Relaxed structures from a DFT study of these cases:
- a 2-atom W cluster on TiN(111), with a full layer of O in the places of the next N
- a single W adatom on TiN(111), with a full layer of O in the places of the next N
- a 3-atom W cluster on TiN(111), with a full layer of O in the places of the next N
- a 4-atom W cluster on TiN(111), with a full layer of O in the places of the next N
- a 5-atom W cluster on TiN(111), with a full layer of O in the places of the next N
- a 6-atom W cluster on TiN(111), with a full layer of O in the places of the next N

They can include metastable forms and reference structures, such as a clean host or a free molecule. Learned potentials proposed many of the starting structures, and made any amorphous part.

A slab (N36O24Ti48W), relaxed in r2SCAN+rVV10 with the first 48 atoms held:
109
Lattice="10.3475 0 0 -5.1737 8.9612 0 0 0 27.7" pbc="T T F"
O 1.725 0 2
O 6.898 0 2
O -0.862 1.494 2
O 4.311 1.494 2
O 1.725 2.987 2
O 6.898 2.987 2
O -0.862 4.481 2
O 4.311 4.481 2
O -3.449 5.974 2
O 1.725 5.974 2
O -0.862 7.468 2
O 4.311 7.468 2
Ti 3.449 0 2.95
Ti 8.623 0 2.95
Ti 0.862 1.494 2.95
Ti 6.036 1.494 2.95
Ti -1.725 2.987 2.95
Ti 3.449 2.987 2.95
Ti 0.862 4.481 2.95
Ti 6.036 4.481 2.95
Ti -1.725 5.974 2.95
Ti 3.449 5.974 2.95
Ti -4.312 7.468 2.95
Ti 0.862 7.468 2.95
N 0 0 4.17
N 5.174 0 4.17
N 2.587 1.494 4.17
N 7.761 1.494 4.17
N 0 2.987 4.17
N 5.174 2.987 4.17
N -2.587 4.481 4.17
N 2.587 4.481 4.17
N 0 5.974 4.17
N 5.174 5.974 4.17
N -2.587 7.468 4.17
N 2.587 7.468 4.17
Ti 1.725 0 5.389
Ti 6.898 0 5.389
Ti -0.862 1.494 5.389
Ti 4.311 1.494 5.389
Ti 1.725 2.987 5.389
Ti 6.898 2.987 5.389
Ti -0.862 4.481 5.389
Ti 4.311 4.481 5.389
Ti -3.449 5.974 5.389
Ti 1.725 5.974 5.389
Ti -0.862 7.468 5.389
Ti 4.311 7.468 5.389
N 8.624 0.003 6.61
N 0.863 1.491 6.608
N 6.038 1.496 6.61
N -1.725 2.987 6.607
N 3.445 2.987 6.61
N 0.861 4.48 6.607
N 6.034 4.48 6.608
N -1.725 5.973 6.607
N 3.445 5.973 6.61
N -4.31 7.464 6.61
N 0.863 7.469 6.608
N -1.724 8.957 6.61
Ti 5.18 0.005 7.812
Ti 2.587 1.482 7.813
Ti 7.757 1.488 7.804
Ti 0 2.984 7.819
Ti 5.163 2.988 7.812
Ti 2.59 4.479 7.804
Ti 7.758 4.479 7.819
Ti 0 5.974 7.818
Ti 5.163 5.969 7.812
Ti -2.59 7.47 7.805
Ti 2.588 7.475 7.812
Ti -5.167 8.953 7.813
N -0.863 4.48 8.997
N 1.719 0.009 9.067
N -0.857 1.487 9.055
N 4.311 1.493 9.056
N 1.726 2.979 9.055
N 6.89 2.988 9.055
N 4.321 4.48 9.067
N 1.726 5.981 9.055
N 6.89 5.971 9.055
N -0.857 7.473 9.055
N 4.31 7.467 9.056
N 1.719 8.952 9.066
Ti 8.62 2.983 10.238
Ti 0.866 4.481 10.237
Ti -1.727 5.977 10.238
Ti 8.624 0.009 10.295
Ti 0.87 1.48 10.315
Ti 6.042 1.499 10.296
Ti 3.442 2.993 10.297
Ti 6.021 4.481 10.314
Ti 3.444 5.972 10.297
Ti -4.303 7.464 10.296
Ti 0.87 7.483 10.314
Ti -1.725 8.954 10.295
O 5.17 0.01 11.23
O 2.597 1.492 11.231
O 7.765 1.502 11.236
O 5.166 2.977 11.231
O 2.575 4.48 11.236
O 5.166 5.982 11.231
O -2.581 7.457 11.236
O 2.597 7.468 11.23
O 5.168 8.95 11.231
O 0.056 2.887 11.483
O 7.645 4.479 11.483
O 0.058 6.074 11.483
W -0.862 4.482 12.112

A slab (N36O24Ti48W), relaxed in RPBE with the first 48 atoms held:
109
Lattice="10.3475 0 0 -5.1737 8.9612 0 0 0 27.7" pbc="T T F"
O 1.725 0 2
O 6.898 0 2
O -0.862 1.494 2
O 4.311 1.494 2
O 1.725 2.987 2
O 6.898 2.987 2
O -0.862 4.481 2
O 4.311 4.481 2
O -3.449 5.974 2
O 1.725 5.974 2
O -0.862 7.468 2
O 4.311 7.468 2
Ti 3.449 0 2.95
Ti 8.623 0 2.95
Ti 0.862 1.494 2.95
Ti 6.036 1.494 2.95
Ti -1.725 2.987 2.95
Ti 3.449 2.987 2.95
Ti 0.862 4.481 2.95
Ti 6.036 4.481 2.95
Ti -1.725 5.974 2.95
Ti 3.449 5.974 2.95
Ti -4.312 7.468 2.95
Ti 0.862 7.468 2.95
N 0 0 4.17
N 5.174 0 4.17
N 2.587 1.494 4.17
N 7.761 1.494 4.17
N 0 2.987 4.17
N 5.174 2.987 4.17
N -2.587 4.481 4.17
N 2.587 4.481 4.17
N 0 5.974 4.17
N 5.174 5.974 4.17
N -2.587 7.468 4.17
N 2.587 7.468 4.17
Ti 1.725 0 5.389
Ti 6.898 0 5.389
Ti -0.862 1.494 5.389
Ti 4.311 1.494 5.389
Ti 1.725 2.987 5.389
Ti 6.898 2.987 5.389
Ti -0.862 4.481 5.389
Ti 4.311 4.481 5.389
Ti -3.449 5.974 5.389
Ti 1.725 5.974 5.389
Ti -0.862 7.468 5.389
Ti 4.311 7.468 5.389
N 8.623 0.003 6.644
N 0.863 1.492 6.641
N 6.038 1.495 6.644
N -1.724 2.987 6.641
N 3.447 2.988 6.644
N 0.862 4.481 6.641
N 6.034 4.481 6.641
N -1.724 5.974 6.641
N 3.447 5.973 6.644
N -4.309 7.466 6.644
N 0.863 7.469 6.641
N -1.724 8.959 6.644
Ti 5.18 0.006 7.873
Ti 2.589 1.486 7.873
Ti 7.758 1.489 7.862
Ti 0.001 2.986 7.873
Ti 5.166 2.99 7.873
Ti -2.588 4.481 7.873
Ti 2.592 4.481 7.862
Ti 0.001 5.976 7.873
Ti 5.166 5.972 7.873
Ti -2.59 7.472 7.862
Ti 2.588 7.476 7.873
Ti -5.168 8.956 7.873
N 1.717 0.013 9.145
N -0.859 1.49 9.13
N 4.312 1.494 9.133
N 1.727 2.983 9.13
N 6.893 2.988 9.13
N -0.862 4.481 9.072
N 4.327 4.481 9.145
N 1.727 5.979 9.13
N 6.893 5.974 9.13
N -0.859 7.472 9.13
N 4.311 7.468 9.133
N 1.717 8.948 9.145
Ti 8.617 2.978 10.322
Ti 0.873 4.481 10.321
Ti -1.73 5.984 10.322
Ti 8.621 0.005 10.391
Ti 0.866 1.488 10.415
Ti 6.041 1.494 10.391
Ti 3.447 2.992 10.392
Ti 6.03 4.481 10.414
Ti 3.448 5.971 10.392
Ti -4.306 7.469 10.391
Ti 0.866 7.475 10.415
Ti -1.727 8.958 10.391
O 5.168 0.009 11.36
O 2.598 1.495 11.36
O 7.766 1.503 11.363
O 5.17 2.977 11.36
O 2.577 4.481 11.363
O 5.169 5.984 11.36
O -2.582 7.459 11.363
O 2.597 7.466 11.36
O 5.167 8.953 11.36
O 0.058 2.888 11.657
O 7.645 4.481 11.657
O 0.058 6.075 11.657
W -0.862 4.481 12.264

A slab (N36O24Ti48W), relaxed in PBEsol with the first 48 atoms held:
109
Lattice="10.3475 0 0 -5.1737 8.9612 0 0 0 27.7" pbc="T T F"
O 1.725 0 2
O 6.898 0 2
O -0.862 1.494 2
O 4.311 1.494 2
O 1.725 2.987 2
O 6.898 2.987 2
O -0.862 4.481 2
O 4.311 4.481 2
O -3.449 5.974 2
O 1.725 5.974 2
O -0.862 7.468 2
O 4.311 7.468 2
Ti 3.449 0 2.95
Ti 8.623 0 2.95
Ti 0.862 1.494 2.95
Ti 6.036 1.494 2.95
Ti -1.725 2.987 2.95
Ti 3.449 2.987 2.95
Ti 0.862 4.481 2.95
Ti 6.036 4.481 2.95
Ti -1.725 5.974 2.95
Ti 3.449 5.974 2.95
Ti -4.312 7.468 2.95
Ti 0.862 7.468 2.95
N 0 0 4.17
N 5.174 0 4.17
N 2.587 1.494 4.17
N 7.761 1.494 4.17
N 0 2.987 4.17
N 5.174 2.987 4.17
N -2.587 4.481 4.17
N 2.587 4.481 4.17
N 0 5.974 4.17
N 5.174 5.974 4.17
N -2.587 7.468 4.17
N 2.587 7.468 4.17
Ti 1.725 0 5.389
Ti 6.898 0 5.389
Ti -0.862 1.494 5.389
Ti 4.311 1.494 5.389
Ti 1.725 2.987 5.389
Ti 6.898 2.987 5.389
Ti -0.862 4.481 5.389
Ti 4.311 4.481 5.389
Ti -3.449 5.974 5.389
Ti 1.725 5.974 5.389
Ti -0.862 7.468 5.389
Ti 4.311 7.468 5.389
N 8.623 0.003 6.597
N 0.863 1.493 6.595
N 6.038 1.496 6.597
N -1.725 2.987 6.594
N 3.446 2.988 6.598
N 0.863 4.481 6.594
N 6.035 4.481 6.595
N -1.725 5.974 6.594
N 3.447 5.973 6.597
N -4.309 7.466 6.597
N 0.863 7.469 6.595
N -1.724 8.959 6.597
Ti 5.179 0.005 7.793
Ti 2.588 1.486 7.794
Ti 7.758 1.489 7.785
Ti 0 2.987 7.799
Ti 5.167 2.99 7.793
Ti -2.587 4.481 7.799
Ti 2.593 4.481 7.785
Ti 0 5.975 7.799
Ti 5.167 5.972 7.793
Ti -2.59 7.473 7.785
Ti 2.588 7.475 7.793
Ti -5.168 8.956 7.794
N 1.718 0.013 9.036
N -0.858 1.487 9.022
N 4.312 1.494 9.025
N 1.729 2.98 9.022
N 6.89 2.987 9.022
N -0.862 4.481 8.961
N 4.326 4.481 9.036
N 1.729 5.982 9.022
N 6.89 5.974 9.022
N -0.858 7.475 9.022
N 4.311 7.468 9.025
N 1.718 8.949 9.036
Ti 8.616 2.975 10.183
Ti 0.876 4.481 10.182
Ti -1.731 5.987 10.183
Ti 8.623 0.006 10.253
Ti 0.868 1.484 10.275
Ti 6.041 1.496 10.254
Ti 3.445 2.992 10.254
Ti 6.025 4.481 10.275
Ti 3.446 5.972 10.254
Ti -4.305 7.467 10.253
Ti 0.868 7.479 10.275
Ti -1.726 8.957 10.253
O 5.169 0.008 11.191
O 2.596 1.494 11.191
O 7.766 1.504 11.194
O 5.169 2.979 11.191
O 2.575 4.481 11.194
O 5.169 5.983 11.191
O -2.581 7.458 11.194
O 2.596 7.467 11.191
O 5.169 8.953 11.191
O 0.051 2.899 11.457
O 7.658 4.481 11.457
O 0.052 6.064 11.457
W -0.862 4.481 12.067

A slab (N36O24Ti48W2, net moment 2.8 μB), relaxed in r2SCAN+rVV10 with the first 48 atoms held:
110
Lattice="10.3475 0 0 -5.1737 8.9612 0 0 0 27.7" pbc="T T F"
O 1.725 0 2
O 6.898 0 2
O -0.862 1.494 2
O 4.311 1.494 2
O 1.725 2.987 2
O 6.898 2.987 2
O -0.862 4.481 2
O 4.311 4.481 2
O -3.449 5.974 2
O 1.725 5.974 2
O -0.862 7.468 2
O 4.311 7.468 2
Ti 3.449 0 2.95
Ti 8.623 0 2.95
Ti 0.862 1.494 2.95
Ti 6.036 1.494 2.95
Ti -1.725 2.987 2.95
Ti 3.449 2.987 2.95
Ti 0.862 4.481 2.95
Ti 6.036 4.481 2.95
Ti -1.725 5.974 2.95
Ti 3.449 5.974 2.95
Ti -4.312 7.468 2.95
Ti 0.862 7.468 2.95
N 0 0 4.17
N 5.174 0 4.17
N 2.587 1.494 4.17
N 7.761 1.494 4.17
N 0 2.987 4.17
N 5.174 2.987 4.17
N -2.587 4.481 4.17
N 2.587 4.481 4.17
N 0 5.974 4.17
N 5.174 5.974 4.17
N -2.587 7.468 4.17
N 2.587 7.468 4.17
Ti 1.725 0 5.389
Ti 6.898 0 5.389
Ti -0.862 1.494 5.389
Ti 4.311 1.494 5.389
Ti 1.725 2.987 5.389
Ti 6.898 2.987 5.389
Ti -0.862 4.481 5.389
Ti 4.311 4.481 5.389
Ti -3.449 5.974 5.389
Ti 1.725 5.974 5.389
Ti -0.862 7.468 5.389
Ti 4.311 7.468 5.389
N 0.862 1.493 6.613
N 6.04 1.496 6.617
N 3.447 2.992 6.617
N 8.621 2.987 6.617
N 0.867 4.481 6.617
N 6.036 4.484 6.611
N -1.724 5.979 6.617
N 3.453 5.98 6.607
N 0.866 7.47 6.611
N 6.033 7.469 6.607
N -1.724 8.959 6.617
N 3.452 8.959 6.607
Ti 0 0 7.823
Ti 5.171 0.001 7.825
Ti 2.591 1.501 7.823
Ti 7.776 1.476 7.836
Ti 0.005 2.995 7.823
Ti 5.177 2.99 7.826
Ti -2.585 4.478 7.825
Ti 2.601 4.506 7.838
Ti 0.001 5.978 7.826
Ti 5.174 5.979 7.826
Ti -2.61 7.472 7.836
Ti 2.591 7.471 7.826
N 1.741 0.02 9.046
N 6.876 0.006 9.048
N -0.853 1.518 9.046
N 4.322 4.46 9.048
N -3.433 5.957 9.048
N 1.701 5.973 9.048
N 4.311 1.496 9.068
N 1.723 2.984 9.066
N 6.898 2.992 9.066
N -0.861 4.481 9.068
N -0.857 7.47 9.066
N 4.313 7.471 9.057
Ti 8.596 0.056 10.195
Ti 3.421 5.926 10.195
Ti -4.249 7.473 10.195
Ti 3.468 0.003 10.32
Ti 0.847 1.467 10.307
Ti 6.033 1.511 10.313
Ti -1.732 3.005 10.322
Ti 3.444 2.978 10.318
Ti 0.858 4.472 10.319
Ti 6.017 4.518 10.311
Ti -1.708 5.981 10.312
Ti 0.904 7.47 10.311
O 5.175 0.004 11.236
O 2.591 1.491 11.237
O 7.759 1.499 11.239
O -0.005 2.989 11.237
O 5.169 2.985 11.237
O -2.584 4.483 11.236
O 2.583 4.474 11.24
O 0.001 5.969 11.237
O -2.582 7.469 11.239
O 0.018 0.032 11.422
O 5.19 5.948 11.424
O 2.555 7.469 11.424
W 4.314 7.472 12.352
W 4.315 7.473 14.611

A slab (N36O24Ti48W2, net moment 1.9 μB), relaxed in r2SCAN+rVV10 with the first 48 atoms held:
110
Lattice="10.3475 0 0 -5.1737 8.9612 0 0 0 27.7" pbc="T T F"
O 1.725 0 2
O 6.898 0 2
O -0.862 1.494 2
O 4.311 1.494 2
O 1.725 2.987 2
O 6.898 2.987 2
O -0.862 4.481 2
O 4.311 4.481 2
O -3.449 5.974 2
O 1.725 5.974 2
O -0.862 7.468 2
O 4.311 7.468 2
Ti 3.449 0 2.95
Ti 8.623 0 2.95
Ti 0.862 1.494 2.95
Ti 6.036 1.494 2.95
Ti -1.725 2.987 2.95
Ti 3.449 2.987 2.95
Ti 0.862 4.481 2.95
Ti 6.036 4.481 2.95
Ti -1.725 5.974 2.95
Ti 3.449 5.974 2.95
Ti -4.312 7.468 2.95
Ti 0.862 7.468 2.95
N 0 0 4.17
N 5.174 0 4.17
N 2.587 1.494 4.17
N 7.761 1.494 4.17
N 0 2.987 4.17
N 5.174 2.987 4.17
N -2.587 4.481 4.17
N 2.587 4.481 4.17
N 0 5.974 4.17
N 5.174 5.974 4.17
N -2.587 7.468 4.17
N 2.587 7.468 4.17
Ti 1.725 0 5.389
Ti 6.898 0 5.389
Ti -0.862 1.494 5.389
Ti 4.311 1.494 5.389
Ti 1.725 2.987 5.389
Ti 6.898 2.987 5.389
Ti -0.862 4.481 5.389
Ti 4.311 4.481 5.389
Ti -3.449 5.974 5.389
Ti 1.725 5.974 5.389
Ti -0.862 7.468 5.389
Ti 4.311 7.468 5.389
N 8.621 0.001 6.61
N 0.866 1.493 6.611
N 6.031 1.498 6.612
N -1.728 2.992 6.612
N 3.446 2.986 6.61
N 0.863 4.481 6.605
N 6.032 4.485 6.604
N -1.723 5.976 6.61
N 3.445 5.976 6.61
N -4.312 7.471 6.61
N 0.86 7.464 6.611
N -1.726 8.96 6.605
Ti 5.17 0.001 7.812
Ti 10.335 0.007 7.821
Ti 2.587 1.483 7.836
Ti 7.757 1.496 7.798
Ti -0.002 2.988 7.808
Ti 5.175 3 7.837
Ti 2.582 4.487 7.829
Ti 7.745 4.484 7.834
Ti 0.006 5.967 7.837
Ti 5.165 5.986 7.827
Ti -2.592 7.474 7.83
Ti 2.584 7.48 7.822
N 1.728 0.007 9.056
N 6.9 0.004 9.063
N 4.298 1.492 9.056
N 9.481 1.494 9.062
N 1.716 2.986 9.064
N 6.894 2.993 9.058
N -0.855 4.49 9.054
N 4.319 4.465 9.053
N -3.44 5.958 9.052
N 1.716 5.973 9.056
N -0.859 7.473 9.064
N 4.301 7.484 9.065
Ti 8.623 0.002 10.247
Ti 5.98 1.517 10.231
Ti -1.717 3.052 10.23
Ti 3.436 5.904 10.203
Ti -4.245 7.443 10.204
Ti 3.478 -0.001 10.319
Ti 0.894 1.506 10.289
Ti 3.458 2.992 10.31
Ti 0.852 4.459 10.322
Ti 6.014 4.523 10.322
Ti -1.731 5.977 10.308
Ti 0.835 7.449 10.285
O 2.603 1.494 11.24
O -0.018 2.965 11.248
O 5.17 3.003 11.248
O 2.573 4.463 11.244
O 7.75 4.491 11.247
O -0.009 5.956 11.24
O -2.567 7.47 11.244
O 5.198 0.004 11.25
O 5.137 6.038 11.31
O 7.715 1.574 11.353
O 2.521 7.335 11.402
O -5.026 8.951 11.402
W 3.977 8.045 12.515
W 8.085 0.96 13.18

A slab (N36O24Ti48W2, net moment 2.9 μB), relaxed in r2SCAN+rVV10 with the first 48 atoms held:
110
Lattice="10.3475 0 0 -5.1737 8.9612 0 0 0 27.7" pbc="T T F"
O 1.725 0 2
O 6.898 0 2
O -0.862 1.494 2
O 4.311 1.494 2
O 1.725 2.987 2
O 6.898 2.987 2
O -0.862 4.481 2
O 4.311 4.481 2
O -3.449 5.974 2
O 1.725 5.974 2
O -0.862 7.468 2
O 4.311 7.468 2
Ti 3.449 0 2.95
Ti 8.623 0 2.95
Ti 0.862 1.494 2.95
Ti 6.036 1.494 2.95
Ti -1.725 2.987 2.95
Ti 3.449 2.987 2.95
Ti 0.862 4.481 2.95
Ti 6.036 4.481 2.95
Ti -1.725 5.974 2.95
Ti 3.449 5.974 2.95
Ti -4.312 7.468 2.95
Ti 0.862 7.468 2.95
N 0 0 4.17
N 5.174 0 4.17
N 2.587 1.494 4.17
N 7.761 1.494 4.17
N 0 2.987 4.17
N 5.174 2.987 4.17
N -2.587 4.481 4.17
N 2.587 4.481 4.17
N 0 5.974 4.17
N 5.174 5.974 4.17
N -2.587 7.468 4.17
N 2.587 7.468 4.17
Ti 1.725 0 5.389
Ti 6.898 0 5.389
Ti -0.862 1.494 5.389
Ti 4.311 1.494 5.389
Ti 1.725 2.987 5.389
Ti 6.898 2.987 5.389
Ti -0.862 4.481 5.389
Ti 4.311 4.481 5.389
Ti -3.449 5.974 5.389
Ti 1.725 5.974 5.389
Ti -0.862 7.468 5.389
Ti 4.311 7.468 5.389
N 3.452 0 6.61
N 8.617 0 6.605
N 0.862 1.489 6.615
N 6.038 1.489 6.606
N 3.453 2.989 6.616
N 8.621 2.985 6.61
N 0.859 4.483 6.616
N 6.033 4.478 6.616
N -1.721 5.973 6.616
N 3.448 5.976 6.61
N -4.312 7.472 6.616
N 0.865 7.472 6.606
Ti 5.177 0 7.823
Ti 10.32 0 7.832
Ti 2.583 1.491 7.82
Ti 7.758 1.489 7.822
Ti 0 2.991 7.82
Ti 5.187 2.963 7.832
Ti -2.584 4.482 7.82
Ti 2.59 4.478 7.82
Ti 0.013 5.997 7.832
Ti 5.174 5.97 7.82
Ti -2.59 7.469 7.82
Ti 2.585 7.471 7.824
N -0.846 1.513 9.046
N 4.287 1.498 9.047
N 6.907 3.011 9.046
N 1.733 5.951 9.047
N 4.328 7.449 9.047
N -0.887 7.463 9.047
N 1.729 0 9.066
N 6.898 0 9.053
N 1.724 2.987 9.067
N -0.864 4.477 9.066
N 4.309 4.485 9.066
N -3.449 5.974 9.067
Ti 8.683 0 10.189
Ti 6.006 1.546 10.189
Ti 0.832 7.416 10.19
Ti 3.487 0 10.308
Ti 0.878 1.492 10.314
Ti 3.445 3.001 10.313
Ti 8.605 2.956 10.308
Ti 0.854 4.47 10.313
Ti 6.027 4.494 10.315
Ti -1.73 5.962 10.313
Ti 3.431 6.007 10.307
Ti -4.297 7.472 10.312
O 0.005 0.001 11.239
O 2.587 1.498 11.235
O 0.003 2.984 11.235
O 5.172 2.992 11.239
O 2.582 4.479 11.235
O 7.756 4.482 11.235
O -0.003 5.969 11.239
O 5.178 5.977 11.235
O -2.586 7.463 11.235
O 5.142 0 11.424
O 7.777 1.522 11.424
O 2.603 7.441 11.424
W 6.899 0.001 12.353
W 6.899 0.003 14.612

A slab (N36O24Ti48W2), relaxed in r2SCAN+rVV10 with the first 48 atoms held:
110
Lattice="10.3475 0 0 -5.1737 8.9612 0 0 0 27.7" pbc="T T F"
O 1.725 0 2
O 6.898 0 2
O -0.862 1.494 2
O 4.311 1.494 2
O 1.725 2.987 2
O 6.898 2.987 2
O -0.862 4.481 2
O 4.311 4.481 2
O -3.449 5.974 2
O 1.725 5.974 2
O -0.862 7.468 2
O 4.311 7.468 2
Ti 3.449 0 2.95
Ti 8.623 0 2.95
Ti 0.862 1.494 2.95
Ti 6.036 1.494 2.95
Ti -1.725 2.987 2.95
Ti 3.449 2.987 2.95
Ti 0.862 4.481 2.95
Ti 6.036 4.481 2.95
Ti -1.725 5.974 2.95
Ti 3.449 5.974 2.95
Ti -4.312 7.468 2.95
Ti 0.862 7.468 2.95
N 0 0 4.17
N 5.174 0 4.17
N 2.587 1.494 4.17
N 7.761 1.494 4.17
N 0 2.987 4.17
N 5.174 2.987 4.17
N -2.587 4.481 4.17
N 2.587 4.481 4.17
N 0 5.974 4.17
N 5.174 5.974 4.17
N -2.587 7.468 4.17
N 2.587 7.468 4.17
Ti 1.725 0 5.389
Ti 6.898 0 5.389
Ti -0.862 1.494 5.389
Ti 4.311 1.494 5.389
Ti 1.725 2.987 5.389
Ti 6.898 2.987 5.389
Ti -0.862 4.481 5.389
Ti 4.311 4.481 5.389
Ti -3.449 5.974 5.389
Ti 1.725 5.974 5.389
Ti -0.862 7.468 5.389
Ti 4.311 7.468 5.389
N 3.449 0.002 6.62
N 8.625 0.002 6.616
N 0.867 1.501 6.611
N 6.032 1.488 6.612
N -1.723 2.988 6.62
N 3.447 2.986 6.609
N 0.863 4.478 6.609
N 6.032 4.481 6.608
N -1.728 5.968 6.612
N 3.447 5.97 6.6
N -4.311 7.471 6.616
N 0.864 7.465 6.608
Ti 0.011 0.02 7.811
Ti 2.588 1.507 7.831
Ti 7.757 1.492 7.824
Ti 0.011 2.995 7.831
Ti 5.18 2.983 7.819
Ti 2.588 4.483 7.822
Ti 7.733 4.481 7.837
Ti -0.007 5.978 7.819
Ti 5.16 5.98 7.798
Ti -2.586 7.464 7.824
Ti 2.599 7.459 7.798
Ti 0.014 8.937 7.837
N 4.334 4.476 9.004
N -3.426 5.984 9.05
N 1.709 5.991 9.004
N 6.895 0.025 9.05
N 4.32 1.492 9.063
N 9.484 1.478 9.078
N 1.718 2.976 9.073
N 6.918 2.971 9.052
N -0.868 4.488 9.063
N -0.886 7.477 9.052
N 4.312 7.469 9.061
N -3.462 8.953 9.078
Ti 3.441 2.986 10.239
Ti 0.865 4.473 10.239
Ti 6.11 4.476 10.203
Ti 3.421 5.925 10.207
Ti 0.822 7.529 10.203
Ti 3.444 0.001 10.311
Ti 6.009 1.556 10.322
Ti -1.721 2.983 10.31
Ti -1.657 5.982 10.322
Ti 6.038 7.437 10.3
Ti 3.422 8.947 10.3
Ti 0.856 1.483 10.357
O 5.168 0.007 11.241
O 2.576 1.492 11.247
O 7.754 1.492 11.237
O 0.004 2.977 11.247
O -2.579 4.479 11.241
O -2.585 7.461 11.237
O 5.164 8.945 11.234
O 5.152 3.009 11.447
O 5.184 5.937 11.415
O 0.03 5.966 11.447
O 2.549 7.458 11.415
W 4.14 4.535 12.288
W 1.857 5.852 12.287
O 3.026 5.241 13.671

A slab (N36O24Ti48W2, net moment 1.9 μB), relaxed in RPBE with the first 48 atoms held:
110
Lattice="10.3475 0 0 -5.1737 8.9612 0 0 0 27.7" pbc="T T F"
O 1.725 0 2
O 6.898 0 2
O -0.862 1.494 2
O 4.311 1.494 2
O 1.725 2.987 2
O 6.898 2.987 2
O -0.862 4.481 2
O 4.311 4.481 2
O -3.449 5.974 2
O 1.725 5.974 2
O -0.862 7.468 2
O 4.311 7.468 2
Ti 3.449 0 2.95
Ti 8.623 0 2.95
Ti 0.862 1.494 2.95
Ti 6.036 1.494 2.95
Ti -1.725 2.987 2.95
Ti 3.449 2.987 2.95
Ti 0.862 4.481 2.95
Ti 6.036 4.481 2.95
Ti -1.725 5.974 2.95
Ti 3.449 5.974 2.95
Ti -4.312 7.468 2.95
Ti 0.862 7.468 2.95
N 0 0 4.17
N 5.174 0 4.17
N 2.587 1.494 4.17
N 7.761 1.494 4.17
N 0 2.987 4.17
N 5.174 2.987 4.17
N -2.587 4.481 4.17
N 2.587 4.481 4.17
N 0 5.974 4.17
N 5.174 5.974 4.17
N -2.587 7.468 4.17
N 2.587 7.468 4.17
Ti 1.725 0 5.389
Ti 6.898 0 5.389
Ti -0.862 1.494 5.389
Ti 4.311 1.494 5.389
Ti 1.725 2.987 5.389
Ti 6.898 2.987 5.389
Ti -0.862 4.481 5.389
Ti 4.311 4.481 5.389
Ti -3.449 5.974 5.389
Ti 1.725 5.974 5.389
Ti -0.862 7.468 5.389
Ti 4.311 7.468 5.389
N 3.45 0 6.638
N 8.622 0.002 6.643
N 0.865 1.492 6.644
N 6.033 1.499 6.645
N -1.728 2.992 6.645
N 3.446 2.987 6.644
N 0.862 4.48 6.638
N 6.032 4.488 6.638
N -1.723 5.977 6.644
N 3.446 5.977 6.644
N -4.312 7.473 6.644
N 0.862 7.465 6.644
Ti 5.173 0.003 7.866
Ti 10.335 0.007 7.881
Ti 2.588 1.484 7.893
Ti 7.758 1.499 7.859
Ti -0.001 2.989 7.866
Ti 5.177 3.002 7.889
Ti 2.581 4.49 7.883
Ti 7.746 4.485 7.889
Ti 0.008 5.968 7.892
Ti 5.164 5.991 7.883
Ti -2.592 7.478 7.883
Ti 2.586 7.482 7.881
N 1.728 0.006 9.134
N 6.902 0.006 9.137
N 4.301 1.493 9.13
N 9.478 1.494 9.137
N 1.716 2.984 9.14
N 6.894 2.996 9.133
N -0.856 4.489 9.13
N 4.317 4.467 9.126
N -3.44 5.963 9.126
N 1.718 5.974 9.134
N -0.854 7.474 9.139
N 4.303 7.484 9.143
Ti 5.984 1.517 10.322
Ti -1.718 3.045 10.323
Ti 3.444 5.91 10.301
Ti -4.253 7.44 10.302
Ti 3.45 8.959 10.34
Ti 0.883 1.5 10.381
Ti 3.452 2.99 10.405
Ti 0.853 4.458 10.419
Ti 6.018 4.512 10.414
Ti -1.728 5.974 10.404
Ti 0.845 7.454 10.38
Ti -1.699 8.958 10.418
O 5.194 0.004 11.375
O 2.605 1.493 11.367
O -0.014 2.971 11.374
O 5.167 3.004 11.373
O 2.574 4.462 11.37
O 7.751 4.496 11.372
O -0.008 5.958 11.367
O 5.148 6.019 11.427
O -2.563 7.469 11.37
O 7.711 1.58 11.504
O 2.525 7.346 11.555
O -5.039 8.954 11.556
W 3.956 8.079 12.707
W 8.043 0.999 13.371
